Relaxed structures from a DFT study of these cases:
- an O vacancy with 2 N in place of 2 O beside it near the interface of amorphous HfO2 on amorphous In2O3
- an O vacancy near the interface of amorphous HfO2 on amorphous In2O3

They can include metastable forms and reference structures, such as a clean host or a free molecule. Learned potentials proposed many of the starting structures, and made any amorphous part.

A periodic cell (Hf40In52N2O155, charge +1, net moment 1 μB), relaxed in r2SCAN:
249
Lattice="11 0 0 0 11 0 0 0 26.2338" pbc="T T T"
O 10.882 9.511 0.016
Hf 7.71 8.17 0.219
O 5.832 9.484 0.243
Hf 5.592 5.501 0.344
O 9.516 7.159 0.26
O 0.003 4.603 0.431
O 3.905 6.477 0.528
In 9.829 0.256 0.616
O 1.072 0.845 0.566
In 1.814 5.734 0.606
O 7.73 0.899 0.729
O 2.73 3.71 0.98
O 2.805 9.698 1.102
In 5.732 0.359 1.381
In 0.779 2.926 1.419
In 4.324 8.314 1.44
O 3.786 1.294 1.577
O 6.527 7.196 1.653
O 8.68 9.364 1.655
O 9.922 1.999 1.872
In 10.734 8.349 1.913
In 7.945 2.875 2.051
O 5.585 4.619 2.112
O 1.53 7.281 2.105
In 2.144 0.159 2.455
O 6.108 2.031 2.629
In 4.191 3.077 2.698
O 1.044 4.773 2.903
O 8.256 4.711 3.088
O 0.222 10.191 3.086
O 5.646 10.144 3.179
O 1.393 1.96 3.284
In 7.51 9.155 3.324
O 4.279 7.485 3.401
In 6.49 5.948 3.468
In 10.175 5.333 3.623
O 10.008 7.448 3.723
In 2.375 6.437 3.813
In 10.31 1.395 3.895
O 8.277 1.961 4.057
O 3.509 4.514 4.18
In 6.361 0.924 4.524
O 7.158 7.58 4.527
O 2.716 10.529 4.48
O 4.341 1.99 4.619
O 10.443 3.401 4.727
In 1.585 3.599 4.676
In 4.278 9.022 4.865
O 7.953 10.417 4.895
In 0.844 9.579 5.059
O 2.276 8.023 5.318
O 6.424 5.006 5.407
In 8.323 3.575 5.457
O 1.279 5.57 5.591
In 8.97 7.501 5.647
O 10.763 0.454 5.684
O 9.267 5.474 5.704
In 4.816 3.695 5.794
In 3.234 0.842 6.107
O 6.705 2.397 6.143
O 5.163 10.684 6.088
O 1.857 2.54 6.457
O 10.404 8.849 6.469
O 4.67 7.887 6.641
In 9.052 10.532 6.618
In 2.645 6.694 7.027
In 10.78 4.894 7.06
In 6.044 6.279 7.145
O 4.194 5.15 7.245
O 7.627 7.845 7.222
O 4.25 2.293 7.427
O 9.668 3.027 7.395
In 0.369 1.535 7.544
O 1.912 10.832 7.556
In 6.039 1.291 7.739
In 5.839 9.241 7.878
O 7.464 10.737 7.985
O 1.601 4.993 8.161
O 10.183 0.02 8.393
O 10.143 6.433 8.353
In 2.978 3.538 8.496
O 7.329 5.054 8.559
In 0.38 9.17 8.585
O 1.755 7.645 8.652
O 4.72 10.844 8.847
In 8.307 7.065 9.1
O 5.934 7.482 9.078
In 8.731 3.359 9.314
O 1.579 2.07 9.376
In 2.699 0.23 9.545
O 6.656 2.274 9.512
In 0.723 5.994 9.776
O 9.601 8.779 9.754
O 10.509 4.21 9.901
In 8.694 10.709 9.955
In 6.05 4.397 10.107
O 4.068 4.01 10.181
O 6.79 9.843 10.543
O 1.364 9.922 10.454
In 5.739 0.598 10.613
O 9.274 1.675 10.656
In 0.486 2.871 11.131
In 5.75 7.867 11.11
O 7.835 4.154 11.231
O 7.909 7.168 11.184
O 3.786 0.789 11.271
O 3.645 7.316 11.376
O 1.624 4.771 11.5
O 0.424 7.154 11.504
O 5.726 5.742 11.745
In 2.039 8.515 11.821
In 3.637 5.208 11.923
In 9.614 8.228 11.874
O 8.93 10.255 12.15
In 8.258 2.518 12.386
O 6.466 1.16 12.526
O 0.902 1.575 12.751
O 10.217 3.68 12.832
In 7.656 5.701 12.78
In 0.172 5.529 13.01
O 5.836 8.796 13.025
In 4.198 1.558 13.103
In 10.527 0.059 13.21
O 4.49 3.558 13.187
O 9.407 6.759 13.439
O 0.099 9.068 13.418
In 7.187 10.301 13.405
O 3.041 8.884 13.613
O 9.237 1.607 14.006
O 7.261 3.756 14.113
O 3.872 5.925 14.102
O 1.446 4.172 14.285
Hf 4.636 7.845 14.402
Hf 0.219 2.665 14.528
O 6.444 6.309 14.477
N 3.911 0.479 14.814
Hf 5.317 4.458 14.796
O 0.688 6.578 14.791
O 8.551 9.26 14.85
In 2.204 10.315 14.867
O 0.479 0.508 15.131
O 6.995 0.587 15.207
Hf 10.405 8.126 15.188
Hf 2.321 5.605 15.531
Hf 8.056 2.427 15.573
O 9.762 3.734 15.64
O 5.847 8.493 15.847
O 1.222 8.833 15.924
O 3.557 3.954 15.958
O 5.953 2.844 16.206
O 9.131 6.656 16.218
N 3.258 7.551 16.186
Hf 5.091 0.992 16.322
Hf 7.062 7.05 16.419
O 0.972 2.449 16.542
O 9.18 1.048 16.628
Hf 8.112 10.315 16.558
O 5.656 5.53 16.69
O 10.072 9.602 16.949
Hf 9.412 4.891 17.24
Hf 0.14 0.787 17.378
O 8.039 3.428 17.443
O 1.632 5.127 17.357
O 6.175 10.735 17.443
Hf 2.541 3.233 17.648
O 3.679 1.254 17.687
Hf 2.117 8.396 17.703
O 7.788 8.523 17.712
O 1.566 10.411 17.943
Hf 6.246 4.187 18.004
O 0.361 7.446 18.144
O 7.608 5.797 18.233
O 4.407 3.561 18.548
O 10.54 4.483 18.796
Hf 9.785 8.72 18.816
O 8.393 10.513 18.813
O 1.508 1.767 18.934
O 10.12 1.552 19.062
Hf 6.503 9.761 19.144
O 2.892 6.686 19.233
O 3.299 9.201 19.226
Hf 2.943 0.256 19.397
Hf 1.06 5.856 19.415
O 5.817 7.915 19.38
O 2.134 4.022 19.637
O 9.003 7.289 19.933
O 5.003 10.902 19.909
Hf 0.224 2.961 20.134
O 6.139 4.539 20.086
Hf 7.122 6.471 20.244
O 10.431 9.931 20.259
Hf 8.934 0.66 20.448
Hf 4.103 3.675 20.535
Hf 3.974 7.718 20.485
O 7.207 1.855 20.61
O 0.489 7.459 20.693
O 3.611 1.766 20.837
O 7.181 10.271 21.073
O 0.246 4.945 21.197
O 1.889 10.797 21.206
O 9.575 2.535 21.343
O 8.432 5.185 21.277
O 5.426 6.715 21.485
Hf 5.659 0.828 21.599
Hf 0.812 9.155 21.75
Hf 7.459 3.546 21.837
O 3.214 4.816 21.921
Hf 9.871 6.579 21.876
O 1.08 2.516 21.985
O 7.776 7.623 22.025
O 2.76 8.11 22.018
O 5.38 2.897 22.152
O 9.322 0.167 22.39
O 9.99 8.567 22.66
O 4.247 10.952 22.722
Hf 2.466 1.1 22.814
Hf 8.044 9.599 22.899
Hf 1.314 4.477 23.02
O 6.444 4.85 23.168
O 0.647 6.492 23.214
Hf 10.228 1.831 23.296
Hf 6.443 6.861 23.393
O 6.779 0.375 23.508
O 8.205 2.828 23.519
Hf 4.426 4.455 23.607
O 6.152 8.892 23.633
O 0.804 0.637 23.815
O 2.993 2.874 23.778
O 1.145 9.071 23.827
O 9.22 6.311 23.909
O 4.532 6.494 23.949
O 10.759 3.702 24.014
Hf 2.602 7.347 24.003
O 2.508 5.259 24.485
Hf 5.015 10.337 24.543
Hf 10.471 7.903 24.705
O 8.579 9.053 24.814
O 3.133 0.48 24.856
O 3.513 8.956 24.894
O 9.359 1.169 25.023
Hf 7.432 1.825 25.115
In 9.415 4.802 25.365
O 6.875 6.595 25.41
O 4.997 3.921 25.484
O 5.488 1.162 25.578
O 1.282 7.387 25.616
Hf 1.787 10.13 25.567
In 3.558 2.282 25.866
O 7.839 3.645 26.203

A periodic cell (Hf40In52N2O155, charge +1, net moment 1 μB), relaxed in r2SCAN:
249
Lattice="11 0 0 0 11 0 0 0 26.2338" pbc="T T T"
O 9.511 7.143 0.249
Hf 7.703 8.158 0.229
O 5.838 9.482 0.208
Hf 5.517 5.533 0.328
O 10.995 4.587 0.413
O 1.069 0.84 0.542
O 3.84 6.514 0.521
In 9.833 0.243 0.622
O 7.736 0.865 0.718
In 1.772 5.739 0.694
O 2.724 3.705 0.963
O 2.801 9.709 1.084
In 5.736 0.358 1.367
In 0.775 2.912 1.394
In 4.324 8.333 1.467
O 3.789 1.293 1.56
O 6.458 7.223 1.636
O 8.667 9.337 1.663
O 9.912 1.994 1.862
In 10.717 8.365 1.926
In 7.946 2.893 2.041
O 5.56 4.635 2.082
O 1.519 7.329 2.134
In 2.142 0.163 2.448
O 6.113 2.037 2.606
In 4.193 3.076 2.69
O 1.046 4.807 2.876
O 8.267 4.778 2.954
O 0.194 10.227 3.065
O 5.62 10.147 3.163
O 1.39 1.974 3.263
In 7.486 9.177 3.342
In 6.501 5.939 3.446
O 4.254 7.492 3.418
In 10.157 5.344 3.603
O 10.026 7.468 3.746
In 2.363 6.46 3.836
In 10.298 1.416 3.892
O 8.264 2.019 4.065
O 3.512 4.501 4.176
In 6.356 0.952 4.536
O 7.157 7.572 4.513
O 2.689 10.547 4.475
O 4.365 1.976 4.622
O 10.447 3.425 4.712
In 1.587 3.609 4.657
In 4.24 9.03 4.874
O 7.918 10.452 4.909
In 0.804 9.593 5.042
O 2.246 8.053 5.34
O 6.439 4.979 5.389
In 8.33 3.565 5.528
O 1.3 5.58 5.585
O 10.733 0.475 5.686
O 9.252 5.482 5.678
In 8.963 7.514 5.654
In 4.818 3.685 5.8
In 3.224 0.847 6.112
O 5.122 10.652 6.131
O 6.712 2.368 6.201
O 1.86 2.552 6.444
O 10.379 8.881 6.482
O 4.636 7.863 6.646
In 9.017 10.552 6.645
In 10.79 4.942 7.026
In 2.654 6.723 7.041
In 6.042 6.284 7.121
O 4.201 5.147 7.244
O 7.584 7.852 7.209
O 9.677 3.085 7.406
In 0.36 1.56 7.532
O 4.242 2.282 7.451
O 1.904 10.85 7.59
In 6.036 1.308 7.833
In 5.773 9.273 7.853
O 7.443 10.722 8.06
O 1.596 5.029 8.162
O 10.142 6.49 8.306
O 10.165 0.065 8.4
In 2.978 3.57 8.483
O 7.322 5.111 8.569
In 0.383 9.221 8.576
O 1.782 7.693 8.695
O 4.753 10.873 8.979
In 8.302 7.112 9.081
O 5.909 7.581 9.122
In 8.739 3.433 9.316
O 1.555 2.12 9.373
In 2.701 0.275 9.558
O 6.682 2.324 9.57
In 0.708 6.058 9.748
O 9.583 8.818 9.732
O 10.47 4.339 9.965
In 8.688 10.777 9.981
In 6.059 4.423 10.12
O 4.062 4.095 10.161
O 1.337 9.987 10.497
O 9.407 1.759 10.647
In 5.681 0.74 10.79
O 6.807 9.973 10.83
In 0.446 2.898 11.081
In 5.789 7.932 11.146
O 7.921 7.206 11.186
O 3.7 0.949 11.296
O 7.855 4.207 11.255
O 1.639 4.784 11.51
O 0.445 7.182 11.512
O 5.722 5.777 11.746
O 3.69 7.4 11.785
In 9.638 8.257 11.836
In 3.647 5.233 11.93
In 1.998 8.6 11.875
O 9.091 10.299 12.125
In 8.332 2.55 12.381
O 6.717 1.218 12.516
O 1.087 1.642 12.795
O 10.257 3.667 12.847
In 7.655 5.73 12.767
In 0.184 5.526 12.963
In 3.304 1.816 13.1
O 5.873 8.752 13.1
In 10.656 0.057 13.217
O 4.38 3.572 13.183
In 7.227 10.315 13.238
O 9.42 6.787 13.43
O 0.107 9.041 13.483
O 3.001 9.151 13.621
O 9.34 1.609 14.017
O 7.262 3.698 14.125
O 3.875 5.936 14.241
O 1.466 4.124 14.282
Hf 4.457 7.906 14.257
O 6.513 6.207 14.489
Hf 0.171 2.678 14.6
N 3.82 0.701 14.77
Hf 5.313 4.404 14.783
O 0.618 6.487 14.81
O 8.439 9.18 14.798
Hf 10.288 8.005 15.121
In 2.266 10.401 15.092
O 0.498 0.499 15.163
O 7.019 0.584 15.189
Hf 2.274 5.533 15.533
Hf 8.051 2.403 15.555
O 9.75 3.749 15.66
O 5.53 8.316 15.878
O 1.498 8.59 15.885
O 3.539 3.883 15.962
N 2.765 7.72 16.006
Hf 5.094 0.996 16.245
O 5.953 2.829 16.21
O 9.074 6.623 16.216
Hf 6.927 7.017 16.364
Hf 8.116 10.291 16.484
O 9.216 1.002 16.611
O 0.94 2.449 16.583
O 5.582 5.476 16.694
O 10.113 9.457 16.803
Hf 9.358 4.891 17.269
O 6.15 10.661 17.349
Hf 0.142 0.782 17.402
O 8.027 3.386 17.445
O 1.675 5.103 17.389
O 7.73 8.505 17.626
O 3.696 1.219 17.67
Hf 2.565 3.192 17.658
Hf 2.129 8.349 17.873
O 1.605 10.358 17.854
Hf 6.233 4.15 18.002
O 7.562 5.773 18.213
O 0.368 7.42 18.18
O 4.409 3.515 18.565
Hf 9.739 8.672 18.735
O 8.414 10.469 18.743
O 10.538 4.472 18.792
O 1.513 1.712 18.938
O 10.117 1.535 19.05
Hf 6.5 9.739 19.079
O 2.893 6.702 19.225
O 3.313 9.194 19.325
Hf 2.981 0.25 19.403
Hf 1.063 5.801 19.438
O 5.815 7.904 19.403
O 2.139 3.981 19.646
O 9.013 7.249 19.884
O 5.041 10.926 19.853
Hf 0.227 2.926 20.142
O 6.138 4.51 20.084
Hf 7.125 6.442 20.24
O 10.453 9.855 20.17
Hf 8.932 0.616 20.42
Hf 3.997 7.667 20.55
O 7.225 1.822 20.585
Hf 4.121 3.638 20.552
O 0.528 7.389 20.734
O 3.602 1.729 20.837
O 7.206 10.236 21.018
O 0.247 4.892 21.2
O 1.88 10.764 21.197
O 9.579 2.492 21.328
O 8.442 5.151 21.252
O 5.449 6.666 21.505
Hf 5.684 0.787 21.589
Hf 0.814 9.116 21.746
Hf 7.474 3.508 21.822
O 3.233 4.809 21.899
Hf 9.875 6.544 21.879
O 1.082 2.475 21.979
O 7.793 7.588 21.995
O 5.396 2.849 22.134
O 2.769 8.061 22.053
O 9.353 0.112 22.342
O 9.995 8.534 22.643
O 4.255 10.908 22.688
Hf 2.479 1.064 22.805
Hf 8.044 9.564 22.875
Hf 1.317 4.438 23.03
O 6.46 4.806 23.154
O 0.605 6.431 23.249
Hf 10.232 1.784 23.286
Hf 6.513 6.811 23.42
O 6.791 0.323 23.463
O 8.213 2.767 23.49
Hf 4.437 4.44 23.606
O 6.147 8.844 23.591
O 0.816 0.595 23.81
O 2.996 2.855 23.752
O 1.142 9.024 23.827
O 9.157 6.283 23.887
O 10.757 3.656 24.006
O 4.584 6.463 23.996
Hf 2.614 7.312 24.048
O 2.534 5.232 24.451
Hf 5.025 10.297 24.527
Hf 10.466 7.873 24.709
O 3.149 0.463 24.831
O 8.556 9.002 24.787
O 3.512 8.941 24.889
O 9.362 1.098 24.994
Hf 7.447 1.791 25.112
In 9.41 4.784 25.355
O 6.893 6.553 25.435
O 5.5 1.141 25.542
O 4.994 3.911 25.481
O 1.268 7.341 25.623
Hf 1.78 10.129 25.552
In 3.564 2.269 25.855
O 7.873 3.577 26.164
O 10.875 9.494 26.23

A periodic cell (Hf40In52N2O155), relaxed in r2SCAN:
249
Lattice="11 0 0 0 11 0 0 0 26.2338" pbc="T T T"
O 10.891 9.494 0.015
Hf 7.723 8.149 0.209
O 5.854 9.486 0.249
Hf 5.531 5.523 0.298
O 9.531 7.157 0.271
O 10.977 4.578 0.401
O 3.85 6.492 0.533
In 9.841 0.232 0.642
O 1.067 0.842 0.571
In 1.783 5.705 0.609
O 7.738 0.87 0.753
O 2.714 3.69 0.99
O 2.794 9.687 1.123
In 5.729 0.36 1.381
In 0.757 2.913 1.4
In 4.332 8.32 1.432
O 3.781 1.285 1.587
O 6.464 7.231 1.64
O 8.662 9.341 1.669
O 9.901 1.996 1.888
In 10.71 8.337 1.901
In 7.925 2.876 2.028
O 5.559 4.635 2.072
O 1.491 7.264 2.094
In 2.119 0.162 2.449
O 6.094 2.037 2.632
In 4.184 3.089 2.68
O 0.998 4.76 2.876
O 8.238 4.741 2.997
O 0.18 10.204 3.055
O 5.596 10.167 3.2
O 1.359 1.962 3.283
In 7.459 9.181 3.32
In 6.475 5.948 3.432
O 4.243 7.503 3.403
In 10.135 5.345 3.589
O 10.02 7.466 3.742
In 2.351 6.452 3.788
In 10.275 1.441 3.911
O 8.238 2.013 4.084
O 3.49 4.522 4.156
O 7.142 7.577 4.49
O 2.653 10.564 4.493
In 6.317 0.955 4.556
O 4.321 2.002 4.629
In 1.572 3.61 4.641
O 10.426 3.435 4.772
In 4.206 9.053 4.846
O 7.872 10.443 4.914
In 0.763 9.588 5.023
O 2.212 8.055 5.275
O 6.391 5.011 5.394
In 8.266 3.588 5.501
O 1.266 5.592 5.542
O 9.197 5.492 5.633
In 8.935 7.52 5.641
O 10.689 0.47 5.683
In 4.777 3.714 5.798
In 3.179 0.867 6.124
O 5.072 10.684 6.139
O 6.663 2.388 6.206
O 1.812 2.563 6.433
O 10.34 8.893 6.459
O 4.585 7.915 6.627
In 8.964 10.547 6.647
In 10.738 4.918 6.948
In 2.595 6.731 6.98
In 5.984 6.34 7.124
O 4.142 5.195 7.207
O 7.55 7.893 7.169
O 4.192 2.329 7.442
O 9.609 3.106 7.423
In 0.295 1.586 7.515
O 1.858 10.897 7.596
In 5.984 1.373 7.873
In 5.695 9.338 7.859
O 7.376 10.768 8.045
O 1.518 5.001 8.111
O 10.024 6.406 8.258
O 10.094 0.102 8.382
In 2.912 3.582 8.491
O 7.26 5.146 8.57
O 1.642 7.676 8.551
In 0.364 9.289 8.568
O 4.673 10.952 8.993
In 8.242 7.162 9.056
O 5.889 7.636 9.076
O 1.45 2.158 9.339
In 8.684 3.499 9.34
In 2.638 0.36 9.601
O 6.607 2.394 9.589
In 0.627 6.05 9.665
O 9.538 8.844 9.655
In 8.601 10.809 9.974
O 4.031 4.179 10.099
O 10.398 4.362 10.075
In 6.024 4.484 10.148
O 1.351 9.965 10.415
O 9.284 1.812 10.613
O 6.659 10.03 10.781
In 5.55 0.824 10.855
In 0.323 2.804 11.105
O 7.862 7.297 11.142
In 5.647 8.025 11.113
O 3.519 7.414 11.227
O 3.586 1.278 11.269
O 7.774 4.272 11.333
O 0.396 7.137 11.399
O 1.605 4.708 11.514
O 5.652 5.914 11.697
In 3.576 5.384 11.783
In 9.632 8.265 11.778
In 1.947 8.586 11.865
O 9.042 10.29 12.016
In 8.268 2.597 12.45
O 6.704 1.223 12.483
In 7.551 5.893 12.741
O 0.887 1.517 12.752
In 0.089 5.488 12.84
O 10.199 3.625 12.896
In 3.079 2.184 13.13
O 5.907 8.708 13.109
In 7.22 10.322 13.211
O 4.261 3.965 13.256
O 0.219 8.962 13.273
O 9.408 6.785 13.368
In 10.427 10.877 13.446
O 3.17 9.048 13.477
O 9.22 1.518 14.028
O 7.158 3.442 14.226
O 1.59 3.794 14.19
N 3.736 0.943 14.618
Hf 0.089 2.553 14.588
O 6.569 6.011 14.575
O 8.867 9.406 14.584
O 0.675 6.289 14.69
Hf 4.651 8.235 14.654
In 2.333 10.381 14.85
Hf 5.393 4.25 14.932
O 3.833 6.396 14.872
Hf 10.447 7.965 15.092
O 6.899 0.316 15.162
O 0.494 0.472 15.205
Hf 2.289 5.261 15.425
Hf 7.919 2.144 15.658
O 9.678 3.577 15.654
O 6.449 8.483 15.725
O 1.277 8.622 15.69
O 3.58 3.754 15.971
Hf 4.88 0.497 16.214
O 9.174 6.46 16.209
N 3.89 9.452 16.233
O 5.928 2.582 16.344
Hf 7.164 6.798 16.466
Hf 8.082 9.978 16.459
O 9.155 0.765 16.606
O 0.897 2.474 16.619
O 5.724 5.313 16.782
O 10.021 9.181 16.838
Hf 9.415 4.692 17.285
O 1.84 5.141 17.343
Hf 0.076 0.812 17.4
Hf 2.284 8.688 17.416
O 8.093 3.178 17.524
O 6.348 10.705 17.515
O 3.638 1.129 17.692
Hf 2.623 3.052 17.685
O 7.819 8.303 17.816
O 1.447 10.384 17.904
Hf 6.298 3.927 18.061
O 0.696 7.474 18.163
O 7.697 5.572 18.274
O 4.439 3.406 18.587
O 10.675 4.456 18.762
Hf 9.959 8.585 18.818
O 8.564 10.317 18.825
O 1.497 1.644 18.989
O 10.075 1.589 19.038
Hf 6.62 9.649 19.132
O 3.107 9.043 19.317
Hf 2.954 0.153 19.45
Hf 1.246 5.845 19.363
O 5.829 7.822 19.396
O 2.161 3.884 19.625
O 3.202 6.255 19.582
O 9.112 7.157 19.913
O 4.989 10.686 19.936
Hf 0.26 2.934 20.145
O 6.159 4.454 20.119
Hf 7.175 6.394 20.215
O 10.561 9.873 20.255
Hf 8.977 0.574 20.424
Hf 4.117 3.662 20.544
O 7.234 1.782 20.586
Hf 4.054 7.653 20.554
O 0.56 7.387 20.688
O 3.689 1.688 20.802
O 7.233 10.236 21.056
O 0.312 4.895 21.191
O 8.448 5.122 21.306
O 1.944 10.751 21.267
O 9.61 2.473 21.351
Hf 5.663 0.753 21.548
O 5.518 6.625 21.547
Hf 0.883 9.075 21.743
Hf 7.476 3.468 21.834
Hf 9.933 6.51 21.845
O 1.116 2.456 22.007
O 3.22 4.718 21.994
O 7.829 7.596 21.975
O 2.821 8.024 22.101
O 5.4 2.831 22.157
O 9.366 0.102 22.371
O 10.044 8.507 22.646
O 4.283 10.914 22.738
Hf 2.497 1.053 22.849
Hf 8.079 9.542 22.882
Hf 1.34 4.434 23.035
O 6.499 4.75 23.224
Hf 10.257 1.766 23.293
O 0.636 6.427 23.253
Hf 6.565 6.769 23.392
O 6.811 0.297 23.504
O 8.239 2.744 23.511
Hf 4.472 4.391 23.624
O 6.196 8.803 23.65
O 3.017 2.819 23.826
O 1.181 9.019 23.838
O 0.841 0.588 23.859
O 9.173 6.278 23.889
O 10.769 3.64 24.01
O 4.632 6.409 24.044
Hf 2.666 7.294 24.055
O 2.53 5.22 24.511
Hf 5.06 10.285 24.538
Hf 10.492 7.858 24.692
O 8.606 9.008 24.801
O 3.168 0.421 24.878
O 3.553 8.908 24.936
O 9.379 1.087 25.022
Hf 7.46 1.752 25.103
In 9.399 4.738 25.31
O 6.931 6.536 25.446
O 4.989 3.878 25.524
O 5.509 1.126 25.569
O 1.29 7.361 25.624
Hf 1.796 10.092 25.56
In 3.556 2.244 25.878
O 7.868 3.563 26.169

A periodic cell (Hf40In52N2O155, charge +4, net moment 2 μB), relaxed in r2SCAN:
249
Lattice="11 0 0 0 11 0 0 0 26.2338" pbc="T T T"
O 10.983 9.517 0.023
Hf 5.414 5.664 0.124
O 9.486 7.224 0.175
O 3.657 6.648 0.296
O 5.855 9.676 0.3
In 9.776 0.215 0.613
O 1.043 0.902 0.555
O 10.779 4.642 0.587
O 7.694 0.948 0.765
O 2.575 3.776 0.875
In 1.627 5.745 0.863
O 2.809 9.856 1.142
In 0.677 2.897 1.321
In 5.667 0.498 1.411
O 6.251 7.346 1.405
In 4.244 8.391 1.392
O 8.614 9.373 1.508
O 3.737 1.437 1.554
O 9.873 1.964 1.887
O 5.352 4.798 1.929
In 10.673 8.407 1.875
In 7.933 2.897 2.01
O 1.534 7.458 2.141
In 2.101 0.258 2.498
O 6.064 2.182 2.64
In 4.157 3.19 2.68
O 1.02 4.926 2.904
O 8.11 4.764 3.059
O 0.14 10.279 3.058
O 1.32 2.068 3.248
In 7.468 9.331 3.217
O 5.583 10.285 3.223
In 6.232 6.109 3.319
O 4.256 7.524 3.377
In 10.074 5.391 3.515
O 10.002 7.498 3.671
In 2.32 6.54 3.841
In 10.258 1.489 3.939
O 8.222 2.045 4.057
O 3.466 4.583 4.16
O 7.13 7.671 4.306
O 2.644 10.616 4.506
In 6.306 1.019 4.562
O 4.294 2.047 4.625
In 1.559 3.662 4.642
O 10.398 3.529 4.754
In 4.219 9.11 4.827
O 7.903 10.486 4.885
In 0.749 9.623 5.006
In 8.082 3.799 5.225
O 6.27 5.139 5.296
O 2.223 8.119 5.302
In 8.867 7.602 5.523
O 1.292 5.635 5.582
O 9.155 5.57 5.613
O 10.731 0.526 5.71
In 4.736 3.754 5.803
In 3.191 0.908 6.145
O 5.091 10.743 6.138
O 6.654 2.518 6.169
O 1.829 2.593 6.435
O 10.32 8.899 6.423
O 4.594 7.955 6.594
In 9.008 10.594 6.625
In 10.722 4.909 6.866
In 2.604 6.756 6.989
In 5.964 6.365 7.104
O 7.523 7.906 7.113
O 4.138 5.223 7.25
O 4.217 2.355 7.466
In 0.354 1.614 7.583
O 9.813 3.135 7.629
O 1.903 10.909 7.68
In 6.046 1.436 7.844
In 5.725 9.394 7.796
O 7.425 10.811 8.016
O 1.493 4.995 8.144
O 9.997 6.289 8.289
O 10.157 0.09 8.399
In 2.929 3.614 8.508
O 7.266 5.172 8.573
O 1.686 7.706 8.588
In 0.44 9.34 8.578
In 8.26 7.179 8.973
O 5.855 7.695 9.037
O 4.749 10.977 9.019
O 1.544 2.14 9.434
In 8.847 3.649 9.422
O 6.663 2.359 9.61
In 0.615 6.117 9.623
O 9.603 8.815 9.626
In 2.717 0.317 9.671
In 8.693 10.84 9.95
O 4.046 4.136 10.148
In 6.042 4.408 10.097
O 10.442 4.55 10.455
O 9.419 1.84 10.646
O 1.419 9.925 10.557
In 5.656 0.841 10.843
O 6.824 10.06 10.805
In 5.783 7.991 11.042
O 7.902 7.252 11.084
In 0.433 2.798 11.155
O 7.797 4.19 11.324
O 3.683 0.991 11.445
O 0.517 7.122 11.445
O 1.746 4.534 11.707
O 5.693 5.854 11.661
In 9.689 8.21 11.692
In 3.666 5.224 11.948
O 3.692 7.426 11.9
O 9.193 10.251 12.025
In 1.979 8.581 12.052
O 6.782 1.213 12.538
In 8.38 2.55 12.469
In 0.085 5.38 12.729
In 7.588 5.799 12.678
O 1.017 1.458 12.821
O 10.275 3.504 13.007
O 5.93 8.725 12.998
In 7.307 10.287 13.104
In 3.102 2.02 13.167
O 4.498 3.547 13.161
O 9.399 6.721 13.287
In 10.659 10.89 13.303
O 0.175 8.874 13.42
O 3.044 8.981 13.935
O 9.326 1.44 14.105
Hf 4.63 7.749 14.121
O 1.664 3.65 14.319
O 7.292 3.603 14.265
O 3.839 5.84 14.33
O 6.43 6.176 14.418
O 8.399 9.13 14.614
Hf 0.177 2.44 14.723
O 0.588 6.173 14.651
N 3.729 0.743 14.825
Hf 5.344 4.272 14.83
Hf 10.26 7.759 14.973
O 0.504 0.239 15.234
O 6.979 0.499 15.197
In 2.313 10.223 15.385
Hf 2.227 5.249 15.472
Hf 8.097 2.303 15.65
O 9.832 3.599 15.757
O 5.459 8.225 15.844
O 3.62 3.664 15.977
O 8.973 6.498 16.089
O 1.257 8.239 16.056
Hf 5.183 0.915 16.35
O 6.032 2.709 16.346
Hf 6.889 6.903 16.342
N 2.306 7.403 16.352
Hf 8.09 10.142 16.351
O 9.984 9.193 16.563
O 9.214 0.792 16.701
O 0.971 2.132 16.682
O 5.639 5.355 16.699
O 1.638 4.803 17.327
Hf 9.447 4.837 17.285
Hf 0.129 0.419 17.538
O 8.107 3.34 17.517
O 2.2 10.213 17.527
O 6.268 10.641 17.454
O 7.641 8.424 17.567
O 3.816 1.177 17.747
Hf 2.585 2.958 17.658
Hf 6.307 4.093 18.072
O 0.097 6.927 18.079
O 7.622 5.751 18.229
Hf 1.784 8.294 18.265
Hf 9.656 8.423 18.469
O 4.443 3.503 18.577
O 10.528 4.23 18.82
O 0.203 9.623 18.875
O 1.492 1.401 18.996
O 8.535 10.17 18.993
O 10.097 1.326 19.104
O 2.841 6.537 19.132
Hf 6.51 9.601 19.15
Hf 1.072 5.582 19.381
Hf 2.971 0.044 19.488
O 5.697 7.793 19.461
O 2.118 3.729 19.653
O 2.957 8.965 19.821
O 9.039 7.254 19.943
O 4.974 10.721 19.853
Hf 0.195 2.748 20.124
O 6.162 4.544 20.114
Hf 7.166 6.454 20.254
Hf 8.689 0.732 20.403
O 7.039 1.876 20.47
Hf 4.109 3.543 20.51
O 0.7 7.377 20.571
Hf 3.958 7.213 20.699
O 3.6 1.587 20.847
O 7.111 10.294 21.059
O 9.445 2.574 21.249
O 0.263 4.86 21.178
O 1.775 10.709 21.326
O 8.395 5.251 21.396
Hf 5.58 0.721 21.583
O 3.519 5.128 21.576
O 5.646 6.691 21.68
Hf 7.449 3.524 21.802
Hf 9.938 6.628 21.834
Hf 1.239 8.86 21.878
O 0.95 2.409 22.009
O 7.859 7.793 22.006
O 5.364 2.85 22.119
O 9.379 0.149 22.19
O 2.99 7.846 22.328
O 10.225 8.616 22.524
O 4.223 10.826 22.739
Hf 2.428 1.061 22.829
Hf 8.147 9.629 22.912
Hf 1.219 4.449 23.02
O 6.546 4.72 23.245
O 0.555 6.468 23.184
Hf 10.188 1.821 23.294
O 6.752 0.238 23.438
O 8.171 2.639 23.416
Hf 6.803 6.721 23.444
O 2.966 2.96 23.488
Hf 4.48 4.476 23.492
O 9.085 6.432 23.817
O 0.793 0.638 23.92
O 10.708 3.721 24.032
O 1.337 8.992 23.952
O 2.639 5.263 24.213
O 4.848 6.409 24.242
O 6.471 8.709 24.152
Hf 2.815 7.303 24.403
Hf 5.116 10.369 24.588
Hf 10.548 7.942 24.68
O 3.18 0.605 24.822
O 8.842 9.217 24.773
O 9.333 1.12 25.007
O 3.625 9.046 25.08
Hf 7.441 1.893 25.151
O 4.941 3.921 25.396
O 5.511 1.216 25.528
In 9.245 5.095 25.52
O 7.148 6.379 25.504
O 1.19 7.15 25.631
Hf 1.806 10.296 25.593
In 3.554 2.384 25.836
O 7.863 3.617 26.165
Hf 7.567 8.312 26.208
